Relaxed point defects in CsScHgTe3 (Cmcm)

Each is one defect in a periodic cell, named by the atoms that it adds and removes. Nearby atoms may have rearranged, and its site needn't be the most stable one. Unless it was free, the lattice is the bulk crystal's, which may come from another functional.

Hg in place of one Te atom (Cs8Hg9Sc8Te23, charge -3, atomic moments summing to 0.6 μB), relaxed in r2SCAN+rVV10:
48
Lattice="6.5231 8.3619 0 4.3487 0 11.4763 10.8718 -8.3619 0" pbc="T T T"
Te 8.57 -6.316 0.328
Te 5.843 -1.964 0.331
Te 10.661 1.917 0.349
Te 6.439 2.112 0.361
Te 1.958 2.177 0.425
Hg 2.871 0.64 2.741
Te 17.622 -0.991 2.846
Te 13.108 -0.919 2.844
Hg 15.496 0.841 2.814
Cs 8.621 4.003 2.842
Cs 15.23 -4.094 2.882
Cs 10.843 -4.026 2.922
Te 8.487 -0.948 2.856
Hg 10.754 0.735 2.873
Hg 5.904 0.832 2.866
Cs 13.173 3.83 2.945
Hg 4.542 -1.798 3.105
Te 13.051 -6.321 5.233
Te 15.333 2.024 5.331
Te 10.907 2.065 5.326
Sc 4.418 0.013 5.424
Te 6.64 2.078 5.414
Sc 8.749 0.024 5.716
Sc 17.506 0.024 5.651
Sc 13.072 0.098 5.808
Te 6.548 -1.997 6.124
Te 15.28 -1.956 6.111
Te 10.93 -1.908 6.136
Te 8.764 6.372 6.076
Cs 13.16 -4.235 8.429
Te 4.361 0.99 8.55
Te 13.175 1.346 8.46
Hg 6.646 -0.777 8.605
Hg 19.518 -0.826 8.572
Hg 15.138 -0.709 8.593
Te 8.911 0.946 8.572
Te 17.387 1.082 8.612
Cs 6.572 4.15 8.622
Cs 10.877 4.302 8.595
Cs 8.862 -3.931 8.774
Hg 11.443 -1.145 8.966
Te 15.05 -2.032 11.033
Te 19.47 -1.973 11.104
Te 12.9 6.462 11.139
Sc 8.503 0.274 11.336
Sc 15.143 -8.25 11.367
Sc 12.698 -0.138 11.382
Sc 17.252 0.013 11.452

Hg in place of one Sc atom (Cs8Hg9Sc7Te24, charge -1), relaxed in r2SCAN+rVV10:
48
Lattice="6.5231 8.3619 0 4.3487 0 11.4763 10.8718 -8.3619 0" pbc="T T T"
Hg 6.534 8.341 0.004
Sc 13.008 0.171 0.068
Te 6.442 1.99 0.336
Te 2.052 1.836 0.359
Te 10.769 2.074 0.392
Te 8.433 -6.111 0.492
Te 4.362 -1.071 2.803
Te 8.722 -1.054 2.844
Hg 6.551 0.798 2.822
Hg 15.315 0.802 2.807
Cs 4.284 4.094 2.85
Cs 8.665 4.165 2.823
Cs 10.84 -4.257 2.86
Te 13.056 -1.041 2.902
Hg 2.122 0.698 2.908
Hg 10.91 0.827 2.86
Cs 12.983 4.173 2.991
Te 17.356 -1.151 3.117
Te 13.026 -6.328 5.33
Te 6.564 2.039 5.282
Te 10.868 2.012 5.361
Te 15.215 1.987 5.356
Sc 4.354 0.034 5.699
Sc 8.689 0 5.732
Sc 13.054 0.003 5.74
Sc 17.39 -0.023 5.775
Te 6.525 -1.983 6.109
Te 10.875 -2.012 6.11
Te 8.72 6.339 6.143
Te 15.181 -2.032 6.188
Te 4.392 1.156 8.354
Cs 8.761 -4.171 8.475
Cs 17.461 -4.087 8.621
Hg 10.833 -0.823 8.609
Hg 15.193 -0.793 8.649
Hg 19.629 -0.686 8.566
Te 8.687 1.044 8.569
Te 13.022 1.057 8.625
Cs 10.902 4.26 8.606
Cs 13.079 -4.159 8.65
Hg 6.429 -0.801 8.658
Te 17.382 1.077 8.668
Te 13.311 6.115 10.978
Te 10.976 -2.068 11.078
Te 15.301 -1.984 11.136
Te 19.684 -1.837 11.112
Sc 8.739 -0.163 11.407
Sc 13.047 0.003 11.474

Hg in place of one Sc atom (Cs8Hg9Sc7Te24, charge -2, atomic moments summing to 0.6 μB), relaxed in r2SCAN+rVV10:
48
Lattice="6.5231 8.3619 0 4.3487 0 11.4763 10.8718 -8.3619 0" pbc="T T T"
Sc 13.01 0.055 0.018
Hg 6.527 8.351 -0.001
Te 8.437 -6.202 0.44
Te 2.304 2.004 0.367
Te 6.542 2.015 0.361
Te 10.798 2.047 0.375
Cs 10.858 -4.31 2.776
Te 4.373 -1.063 2.839
Hg 2.116 0.741 2.821
Hg 6.557 0.786 2.835
Hg 15.284 0.761 2.789
Cs 4.336 4.12 2.845
Cs 8.696 4.173 2.836
Te 8.732 -1.065 2.865
Te 13.029 -1.076 2.91
Hg 10.91 0.829 2.851
Cs 13.014 4.162 2.948
Te 17.379 -1.13 3.098
Te 13.036 -6.339 5.308
Te 6.567 2.033 5.298
Te 15.217 1.991 5.334
Te 10.876 2.018 5.355
Sc 4.339 0.029 5.711
Sc 8.689 0 5.744
Sc 13.056 0.005 5.725
Sc 17.404 -0.023 5.763
Te 6.527 -1.984 6.134
Te 10.869 -2.013 6.114
Te 15.176 -2.028 6.174
Te 8.708 6.345 6.163
Te 4.366 1.133 8.377
Cs 8.731 -4.159 8.52
Cs 13.049 -4.168 8.636
Cs 17.408 -4.116 8.624
Hg 10.834 -0.825 8.618
Hg 15.187 -0.781 8.637
Te 8.715 1.08 8.559
Te 13.012 1.071 8.602
Te 17.372 1.067 8.632
Hg 6.463 -0.758 8.68
Hg 19.629 -0.737 8.652
Cs 10.885 4.315 8.694
Te 13.311 6.205 11.031
Te 10.945 -2.041 11.096
Te 15.204 -2.009 11.111
Te 19.434 -2.004 11.104
Sc 8.736 -0.047 11.455
Sc 13.047 0.003 11.472

Sc in place of one Te atom (Cs8Hg8Sc9Te23, charge +1), loosely relaxed in r2SCAN+rVV10:
48
Lattice="6.5231 8.3619 0 4.3487 0 11.4763 10.8718 -8.3619 0" pbc="T T T"
Sc 12.985 -0.066 0.049
Sc 8.706 0.002 0.037
Sc 10.792 -8.03 0.102
Te 12.247 -5.544 0.085
Te 8.416 -6.263 0.39
Te 10.842 1.99 0.39
Te 6.504 1.818 0.621
Hg 3.039 1.286 1.556
Cs 8.635 3.883 2.806
Cs 4.468 4.214 2.821
Te 13.058 -1.114 2.852
Te 8.565 -1.045 2.888
Te 17.389 -0.898 2.867
Hg 10.837 0.706 2.864
Hg 15.023 0.946 2.873
Cs 12.889 4.247 2.944
Cs 10.738 -4.157 3.074
Hg 5.583 -0.282 3.182
Sc 2.68 -0.527 3.563
Te 13.262 -6.628 5.128
Te 6.655 1.897 5.218
Te 10.967 1.974 5.341
Te 15.262 2.009 5.39
Sc 8.791 -0.03 5.646
Sc 13.087 -0.035 5.771
Sc 17.351 0.021 5.793
Te 9.011 6.238 5.915
Te 10.96 -2.05 6.149
Te 15.308 -2.041 6.067
Sc 4.761 0.024 6.098
Te 6.687 -2.111 6.325
Cs 6.702 4.217 8.302
Cs 13.196 -4.232 8.495
Hg 19.695 -0.841 8.451
Te 17.491 0.989 8.523
Hg 15.287 -0.871 8.589
Hg 10.973 -0.835 8.61
Te 13.124 1.023 8.581
Te 8.814 1.055 8.614
Cs 8.817 -4.205 8.675
Te 4.43 1.039 8.697
Hg 6.673 -0.828 8.789
Cs 11.027 4.164 8.973
Te 19.617 -1.895 11.011
Te 11.002 -2.172 11.066
Te 15.181 -2.004 11.08
Sc 9.059 -0.139 11.225
Te 13.105 6.598 11.403

Sc in place of one Te atom (Cs8Hg8Sc9Te23, charge +3), relaxed in r2SCAN+rVV10:
48
Lattice="6.5231 8.3619 0 4.3487 0 11.4763 10.8718 -8.3619 0" pbc="T T T"
Sc 4.377 -0.146 0.081
Te 10.799 1.986 0.348
Te 8.639 -6.41 0.391
Te 2.223 1.894 0.385
Te 6.571 1.885 0.528
Cs 10.962 -4.342 2.488
Hg 10.801 0.493 2.567
Cs 12.951 4.076 2.695
Cs 4.377 4.093 2.789
Te 17.394 -1.074 2.901
Hg 2.219 0.764 2.892
Hg 15.31 0.857 2.889
Te 4.379 -1.138 2.956
Hg 6.509 0.733 3.012
Cs 8.715 4.06 2.963
Te 13.12 -1.176 3.331
Te 8.683 -1.347 3.459
Sc 10.932 -1.196 5.032
Te 13.104 -6.285 5.337
Te 10.882 1.563 5.338
Te 15.521 2.314 5.275
Te 6.379 2.126 5.418
Sc 17.565 0.031 5.638
Sc 4.253 -0.012 5.805
Sc 13.681 0.36 5.933
Te 15.339 -1.925 6.232
Sc 8.202 0.155 6.158
Te 8.678 6.322 6.174
Te 6.388 -2.057 6.297
Hg 10.688 -1.26 7.902
Te 17.435 1.163 8.53
Te 12.899 1.038 8.561
Cs 17.403 -4.176 8.717
Cs 13.147 -4.116 8.655
Hg 19.539 -0.829 8.654
Hg 15.223 -0.662 8.69
Te 4.311 1.038 8.665
Cs 15.098 4.179 8.701
Hg 6.499 -0.808 8.782
Te 8.744 0.995 8.784
Cs 10.78 4.2 8.769
Te 10.901 -1.996 10.847
Te 15.221 -1.933 11.141
Te 19.461 -1.975 11.165
Sc 12.966 -0.004 11.184
Sc 17.374 0.104 11.156
Te 13.01 6.255 11.201
Sc 10.88 8.308 11.448

Sc in place of one Te atom (Cs8Hg8Sc9Te23, charge +5), loosely relaxed in r2SCAN+rVV10:
48
Lattice="6.5231 8.3619 0 4.3487 0 11.4763 10.8718 -8.3619 0" pbc="T T T"
Sc 8.781 0.311 0.008
Sc 10.839 -8.057 0.078
Sc 13.206 0.113 0.102
Te 6.475 2.124 0.421
Te 8.716 -6.136 0.451
Te 10.847 2.464 0.504
Te 2.294 1.868 0.641
Sc 4.324 -3.031 0.728
Hg 3.741 -0.659 2.532
Te 8.679 -0.913 2.774
Cs 10.977 -4.159 2.869
Cs 15.093 -4.155 2.936
Te 13.052 -0.876 2.893
Hg 6.461 0.841 2.85
Hg 15.279 0.912 2.906
Hg 10.893 0.966 2.93
Te 17.796 -0.629 3.077
Cs 6.778 -4.222 3.202
Cs 8.306 4.113 3.316
Te 12.919 -7.171 4.49
Te 6.074 1.863 5.342
Te 15.317 1.968 5.444
Te 10.769 2.113 5.405
Sc 8.594 0.037 5.598
Sc 13.007 0.091 5.788
Te 10.773 -1.931 6.049
Te 6.397 -2.04 6.11
Sc 4.157 -0.229 6.109
Sc 17.219 -0.207 6.07
Te 15.056 -2.078 6.177
Te 8.553 6.147 6.422
Cs 8.694 -4.137 8.353
Hg 10.791 -0.631 8.445
Te 8.616 1.225 8.412
Hg 6.516 -0.63 8.476
Cs 12.983 -4.082 8.588
Hg 15.178 -0.816 8.635
Te 4.269 1.109 8.676
Te 13.012 1.114 8.652
Te 17.395 1.074 8.7
Cs 10.861 4.246 8.708
Hg 19.524 -0.831 8.823
Cs 17.287 -4.09 9.029
Te 13.015 6.405 11.007
Te 10.865 -1.865 11.054
Sc 8.695 0.332 11.091
Te 15.222 -1.713 11.221
Te 19.725 -1.864 11.379

Sc in place of one Te atom (Cs8Hg8Sc9Te23, charge -1), relaxed in r2SCAN+rVV10:
48
Lattice="6.5231 8.3619 0 4.3487 0 11.4763 10.8718 -8.3619 0" pbc="T T T"
Sc 10.829 -8.274 0.039
Te 8.603 -6.311 0.264
Te 6.592 2.013 0.314
Te 2.264 1.969 0.397
Te 10.765 1.807 0.61
Hg 10.823 -0.343 2.372
Cs 10.849 -4.633 2.529
Cs 4.541 3.916 2.747
Cs 12.681 4.134 2.769
Te 4.631 -0.784 2.912
Te 17.161 -0.771 2.914
Hg 2.219 0.641 2.892
Hg 14.349 1.051 2.886
Hg 7.568 1.005 2.965
Cs 8.67 4.437 3.016
Te 13.038 -1.816 3.538
Te 8.796 -1.874 3.718
Te 10.894 1.392 5.05
Te 13.105 -6.19 5.296
Sc 10.97 -1.427 5.258
Sc 17.502 0.213 5.645
Sc 13.719 0.456 5.564
Te 6.239 2.345 5.622
Te 15.629 2.486 5.551
Sc 4.312 0.168 5.714
Sc 8.149 0.343 5.755
Te 15.399 -1.855 6.215
Te 8.684 6.479 6.186
Te 6.353 -1.94 6.275
Hg 10.706 -1.407 8.057
Te 12.896 0.955 8.397
Cs 13.142 -4.097 8.553
Te 8.804 0.982 8.592
Te 17.46 1.175 8.604
Cs 10.822 4.221 8.647
Hg 19.57 -0.822 8.725
Hg 6.522 -0.689 8.749
Hg 15.259 -0.628 8.673
Te 4.294 1.091 8.716
Cs 17.451 -4.152 8.77
Cs 15.027 4.111 8.901
Te 10.916 -2.002 11
Te 15.195 -2.01 11.086
Sc 12.918 0.071 11.07
Te 19.483 -1.959 11.249
Sc 17.405 0.121 11.223
Te 13.013 6.384 11.203
Sc 8.805 0.01 11.466

Sc in place of one Te atom (Cs8Hg8Sc9Te23, charge -3), relaxed in r2SCAN+rVV10:
48
Lattice="6.5231 8.3619 0 4.3487 0 11.4763 10.8718 -8.3619 0" pbc="T T T"
Te 2.168 2.01 0.338
Te 6.456 2.014 0.548
Te 14.924 1.75 0.562
Te 10.916 1.895 0.679
Te 12.909 -2.048 2.244
Cs 10.663 -4.748 2.562
Te 4.504 -1.028 2.772
Hg 7.573 -0.051 2.753
Hg 2.178 0.581 2.782
Cs 8.667 4.255 2.802
Cs 6.782 -3.874 2.862
Te 17.108 -0.806 2.852
Cs 4.593 3.954 3.006
Hg 10.563 0.453 3.133
Hg 13.76 0.783 3.283
Sc 12.037 -1.369 4.759
Te 13.121 -6.334 5.242
Te 6.65 1.737 5.154
Te 9.567 -2.405 5.379
Te 15.593 2.408 5.532
Te 10.948 2.719 5.514
Sc 4.337 -0.101 5.617
Sc 17.366 0.176 5.626
Sc 9.177 0.483 5.721
Te 14.72 -1.67 5.96
Te 8.398 6.379 5.999
Sc 13.262 1.159 6.194
Te 5.898 -2.302 6.339
Hg 11.309 -0.641 7.704
Cs 17.328 -4.166 8.448
Hg 19.662 -0.855 8.487
Hg 6.541 -0.75 8.491
Cs 12.833 -4.311 8.569
Hg 14.849 -0.743 8.565
Te 17.295 0.862 8.615
Te 8.741 0.994 8.573
Te 4.295 1.119 8.613
Cs 8.733 -3.906 8.711
Cs 10.686 4.142 8.895
Te 13.176 1.578 8.963
Te 10.956 -1.736 10.622
Te 14.963 -2.076 10.962
Te 19.543 -2.046 10.98
Te 12.999 6.43 11.08
Sc 17.255 -0.201 11.387
Sc 21.651 0.019 11.438
Sc 8.753 0.073 11.421
Sc 12.964 0.191 11.433

Sc in place of one Te atom (Cs8Hg8Sc9Te23, charge +2, atomic moments summing to 0.7 μB), loosely relaxed in r2SCAN+rVV10:
48
Lattice="6.5231 8.3619 0 4.3487 0 11.4763 10.8718 -8.3619 0" pbc="T T T"
Sc 4.392 -0.14 0.062
Te 10.804 1.993 0.343
Te 8.64 -6.422 0.416
Te 2.223 1.901 0.394
Te 6.57 1.887 0.542
Cs 10.945 -4.353 2.48
Hg 10.783 0.512 2.577
Cs 12.951 4.069 2.73
Cs 4.37 4.098 2.807
Te 17.398 -1.072 2.906
Hg 2.222 0.767 2.902
Hg 15.269 0.841 2.931
Te 4.382 -1.13 2.954
Hg 6.553 0.721 3.03
Cs 8.724 4.061 2.98
Te 13.108 -1.165 3.207
Te 8.687 -1.327 3.408
Sc 10.974 -1.251 5.042
Te 13.089 -6.292 5.349
Te 10.863 1.622 5.309
Te 15.485 2.289 5.304
Te 6.379 2.124 5.426
Sc 17.51 0.036 5.642
Sc 4.272 -0.004 5.794
Sc 13.529 0.321 5.91
Sc 8.297 0.166 6.117
Te 15.293 -1.937 6.218
Te 8.67 6.342 6.172
Te 6.414 -2.036 6.291
Hg 10.767 -1.261 7.905
Te 12.91 1.07 8.6
Te 17.426 1.146 8.557
Cs 17.406 -4.174 8.7
Cs 13.138 -4.125 8.659
Hg 19.539 -0.834 8.66
Hg 15.198 -0.664 8.667
Te 4.315 1.032 8.677
Cs 10.795 4.206 8.733
Cs 15.119 4.19 8.689
Hg 6.531 -0.789 8.772
Te 8.76 1.009 8.781
Te 10.911 -2.005 10.885
Te 15.22 -1.945 11.122
Te 19.471 -1.995 11.163
Sc 12.974 -0.004 11.205
Sc 17.367 0.084 11.192
Te 13.014 6.257 11.194
Sc 10.88 8.306 11.459

Sc in place of one Te atom (Cs8Hg8Sc9Te23, charge +4, atomic moments summing to 0.6 μB), loosely relaxed in r2SCAN+rVV10:
48
Lattice="6.5231 8.3619 0 4.3487 0 11.4763 10.8718 -8.3619 0" pbc="T T T"
Sc 13.191 0.111 0.042
Sc 8.776 0.333 0.011
Sc 10.788 -8.135 0.19
Te 6.452 2.111 0.443
Te 8.682 -6.149 0.47
Te 10.811 2.527 0.514
Te 2.236 1.88 0.647
Sc 4.286 -2.943 0.814
Hg 3.52 -0.501 2.618
Te 8.669 -0.92 2.772
Cs 10.986 -4.206 2.898
Cs 15.124 -4.148 2.934
Te 13.013 -0.865 2.868
Hg 6.335 0.739 2.853
Hg 15.317 0.828 2.9
Hg 10.86 0.979 2.913
Te 17.654 -0.85 2.967
Cs 6.76 -4.238 3.208
Cs 8.337 4.087 3.312
Te 13.086 -6.991 4.725
Te 6.221 1.836 5.366
Te 15.331 1.964 5.41
Te 10.806 2.091 5.418
Sc 8.633 0.017 5.605
Sc 13.042 0.088 5.771
Sc 17.343 -0.13 5.933
Te 10.825 -1.945 6.049
Te 6.433 -2.026 6.101
Te 15.123 -2.016 6.13
Sc 4.188 -0.148 6.143
Te 8.604 6.176 6.364
Cs 8.691 -4.147 8.354
Te 8.642 1.204 8.444
Hg 10.797 -0.667 8.462
Hg 6.52 -0.632 8.465
Cs 13.035 -4.095 8.552
Hg 15.223 -0.782 8.593
Te 4.281 1.079 8.749
Te 13.008 1.107 8.653
Te 17.413 1.115 8.66
Cs 10.862 4.259 8.699
Hg 19.498 -0.831 8.767
Cs 17.294 -4.118 8.999
Te 12.996 6.393 10.986
Te 10.842 -1.875 11.074
Sc 8.655 0.328 11.141
Te 15.199 -1.705 11.183
Te 19.631 -1.906 11.298

Sc in place of one Te atom (Cs8Hg8Sc9Te23, charge -2, atomic moments summing to 0.7 μB), relaxed in r2SCAN+rVV10:
48
Lattice="6.5231 8.3619 0 4.3487 0 11.4763 10.8718 -8.3619 0" pbc="T T T"
Sc 17.314 -0.017 0.009
Te 2.206 1.957 0.312
Te 15.012 1.787 0.505
Te 6.428 2.082 0.492
Te 10.98 1.853 0.742
Te 12.763 -1.817 2.268
Cs 10.706 -4.695 2.521
Cs 6.757 -3.946 2.806
Te 4.483 -1.002 2.824
Hg 7.153 0.337 2.787
Hg 2.196 0.675 2.811
Te 17.196 -0.837 2.878
Hg 9.969 0.035 2.868
Cs 4.444 4.098 2.872
Cs 8.71 4.18 2.867
Hg 13.964 0.881 3.27
Sc 12.023 -0.994 4.789
Te 6.438 1.993 5.23
Te 13.092 -6.253 5.261
Te 9.767 -2.465 5.307
Te 10.864 1.831 5.265
Sc 17.388 0.204 5.636
Te 15.689 2.495 5.561
Sc 4.262 0.07 5.686
Sc 8.453 0.015 5.805
Te 14.79 -1.61 5.9
Te 8.504 6.417 6.037
Te 6.193 -2.006 6.171
Sc 13.485 1.076 6.255
Hg 11.505 -0.877 7.815
Hg 14.886 -0.741 8.54
Te 8.826 0.856 8.54
Cs 6.52 4.15 8.54
Cs 12.898 -4.264 8.617
Hg 6.505 -0.768 8.649
Hg 19.57 -0.83 8.573
Te 17.322 0.929 8.597
Te 4.3 1.081 8.619
Cs 10.704 4.197 8.55
Cs 8.873 -3.853 8.77
Te 13.209 1.636 8.974
Te 15.033 -2.031 10.931
Te 11.021 -1.797 10.919
Te 19.611 -2.121 11.008
Te 13.012 6.347 11.123
Sc 17.331 -0.148 11.348
Sc 8.782 0.004 11.419
Sc 13.011 0.245 11.426

Sc in place of one Te atom (Cs8Hg8Sc9Te23, charge -4, atomic moments summing to 0.7 μB), loosely relaxed in r2SCAN+rVV10:
48
Lattice="6.5231 8.3619 0 4.3487 0 11.4763 10.8718 -8.3619 0" pbc="T T T"
Te 2.172 2.013 0.356
Te 14.969 1.802 0.476
Te 6.467 2.03 0.549
Te 10.934 1.93 0.653
Te 12.915 -2.063 2.218
Cs 10.652 -4.752 2.593
Hg 7.643 -0.092 2.738
Te 4.506 -1.002 2.796
Te 17.08 -0.804 2.839
Hg 2.155 0.563 2.799
Cs 8.659 4.267 2.792
Cs 6.77 -3.89 2.855
Cs 4.576 3.938 3.03
Hg 10.624 0.494 3.14
Hg 13.785 0.828 3.227
Sc 12.064 -1.377 4.786
Te 13.107 -6.33 5.249
Te 6.668 1.719 5.157
Te 9.488 -2.352 5.275
Te 10.903 2.772 5.52
Sc 4.331 -0.092 5.634
Te 15.566 2.4 5.585
Sc 17.3 0.197 5.652
Sc 9.214 0.496 5.729
Te 14.754 -1.731 5.958
Te 8.378 6.396 5.983
Sc 13.151 1.07 6.101
Te 5.862 -2.306 6.366
Hg 11.317 -0.808 7.763
Cs 17.339 -4.165 8.441
Hg 19.675 -0.869 8.477
Hg 6.553 -0.73 8.485
Hg 14.819 -0.732 8.542
Cs 12.823 -4.306 8.606
Te 17.3 0.841 8.628
Te 8.771 0.974 8.594
Te 4.301 1.13 8.599
Cs 8.761 -3.876 8.675
Te 13.151 1.572 8.921
Cs 10.677 4.144 8.928
Te 10.959 -1.777 10.762
Te 14.984 -2.056 10.95
Te 19.561 -2.044 10.973
Te 13.009 6.438 11.078
Sc 17.275 -0.183 11.417
Sc 21.654 0.031 11.439
Sc 8.777 0.075 11.434
Sc 12.973 0.214 11.405

Sc in place of one Cs atom (Cs7Hg8Sc9Te24, charge +2), relaxed in r2SCAN+rVV10:
48
Lattice="6.5231 8.3619 0 4.3487 0 11.4763 10.8718 -8.3619 0" pbc="T T T"
Sc 8.71 0.104 0.007
Sc 12.917 -0.051 0.067
Te 6.476 2.101 0.388
Te 10.897 2.1 0.36
Te 8.776 -6.367 0.645
Te 12.728 -6.144 0.588
Hg 2.728 0.674 2.702
Te 12.667 -1.3 2.796
Sc 10.828 -6.459 2.868
Cs 6.7 -4.197 2.878
Cs 15.176 -4.121 2.862
Te 4.645 -1.146 2.911
Te 8.745 -0.995 2.863
Te 17.418 -0.899 2.864
Hg 6.718 0.967 2.878
Hg 10.839 0.963 2.862
Cs 8.721 4.26 2.869
Hg 14.705 0.412 2.962
Te 12.892 -6.307 5.095
Te 15.422 2.056 5.134
Te 6.508 2.116 5.368
Te 10.931 2.096 5.359
Sc 4.425 0.028 5.672
Sc 8.699 0.098 5.666
Sc 12.934 -0.004 5.826
Sc 17.426 -0.045 5.958
Te 10.821 -1.958 6.108
Te 15.185 -1.944 6.102
Te 8.75 6.408 6.114
Te 6.548 -1.919 6.151
Cs 8.69 -4.076 8.562
Cs 13.03 -4.109 8.567
Cs 17.393 -4.064 8.62
Hg 15.197 -0.769 8.615
Hg 6.545 -0.701 8.625
Hg 10.862 -0.733 8.573
Hg 19.562 -0.743 8.601
Te 4.33 1.147 8.569
Te 13.054 1.139 8.557
Te 17.388 1.124 8.637
Cs 10.905 4.317 8.631
Te 8.705 1.169 8.665
Te 10.926 -1.96 11.058
Te 15.138 -1.995 11.073
Te 19.534 -1.958 11.085
Te 13.08 6.461 11.122
Sc 4.314 -0.008 11.264
Sc 8.85 -0.007 11.362

Sc in place of one Cs atom (Cs7Hg8Sc9Te24, charge +1, atomic moments summing to 0.7 μB), loosely relaxed in r2SCAN+rVV10:
48
Lattice="6.5231 8.3619 0 4.3487 0 11.4763 10.8718 -8.3619 0" pbc="T T T"
Sc 8.689 0.104 0.019
Sc 12.956 -0.026 0.069
Te 6.485 2.133 0.374
Te 10.893 2.104 0.362
Te 1.963 2.093 0.513
Te 8.821 -6.364 0.567
Te 12.687 -1.276 2.807
Hg 2.611 0.56 2.808
Sc 10.841 -6.571 2.862
Cs 6.743 -4.22 2.861
Cs 15.115 -4.16 2.866
Te 4.665 -1.132 2.894
Te 8.745 -0.972 2.861
Te 17.397 -0.984 2.855
Hg 14.746 0.431 2.926
Hg 6.707 0.987 2.862
Hg 10.858 0.972 2.863
Cs 8.745 4.271 2.864
Te 12.884 -6.31 5.181
Te 15.4 2.038 5.196
Te 6.512 2.121 5.358
Te 10.931 2.113 5.357
Sc 4.398 0.037 5.669
Sc 8.707 0.106 5.672
Sc 12.992 0.047 5.826
Sc 17.41 0.003 5.966
Te 6.557 -1.915 6.131
Te 10.846 -1.926 6.106
Te 15.18 -1.948 6.112
Te 8.721 6.403 6.113
Cs 8.716 -4.071 8.538
Te 4.329 1.134 8.519
Cs 13.018 -4.113 8.611
Cs 17.366 -4.066 8.648
Hg 15.174 -0.768 8.623
Hg 19.562 -0.754 8.604
Hg 6.567 -0.702 8.606
Hg 10.862 -0.724 8.576
Te 8.701 1.194 8.639
Te 13.052 1.164 8.567
Cs 10.904 4.331 8.608
Te 17.389 1.105 8.688
Te 15.14 -1.974 11.09
Te 19.541 -1.973 11.087
Te 10.874 -1.908 11.068
Te 13.087 6.432 11.089
Sc 4.332 0.005 11.244
Sc 8.744 0.093 11.383

Sc in place of one Hg atom (Cs8Hg7Sc9Te24, charge +1), loosely relaxed in r2SCAN+rVV10:
48
Lattice="6.5231 8.3619 0 4.3487 0 11.4763 10.8718 -8.3619 0" pbc="T T T"
Sc 4.331 0.014 0.038
Te 6.518 2.039 0.35
Te 8.701 -6.332 0.355
Te 2.175 2.032 0.384
Te 10.873 1.941 0.535
Cs 10.893 -4.208 2.868
Te 8.602 -1.069 2.857
Te 13.158 -1.069 2.88
Te 4.361 -1.045 2.863
Te 17.397 -1.036 2.862
Sc 10.878 0.433 2.856
Hg 2.182 0.81 2.866
Hg 6.451 0.914 2.864
Hg 15.305 0.917 2.866
Cs 4.357 4.121 2.872
Cs 13.062 4.139 2.859
Cs 8.662 4.182 2.862
Te 10.883 1.927 5.189
Te 13.067 -6.334 5.351
Te 6.542 2.024 5.378
Te 15.24 2.036 5.381
Sc 4.345 0.014 5.748
Sc 17.419 0.02 5.695
Sc 13.114 -0.009 5.829
Sc 8.647 -0.009 5.865
Te 6.516 -2.022 6.099
Te 10.875 -2.005 6.123
Te 15.236 -2.002 6.122
Te 8.688 6.365 6.115
Cs 10.868 4.21 8.517
Cs 13.062 -4.129 8.597
Cs 17.393 -4.128 8.622
Hg 6.515 -0.824 8.587
Hg 10.857 -0.819 8.609
Hg 15.223 -0.809 8.61
Hg 19.571 -0.822 8.612
Te 4.35 1.056 8.597
Te 8.691 1.066 8.611
Te 13.04 1.079 8.602
Te 17.399 1.068 8.601
Cs 8.701 -4.153 8.676
Te 10.867 -2.01 11.096
Te 15.222 -2.001 11.097
Te 19.596 -2.025 11.095
Te 13.051 6.354 11.081
Sc 17.465 -0.01 11.348
Sc 12.983 -0.002 11.378
Sc 4.368 0.018 11.452
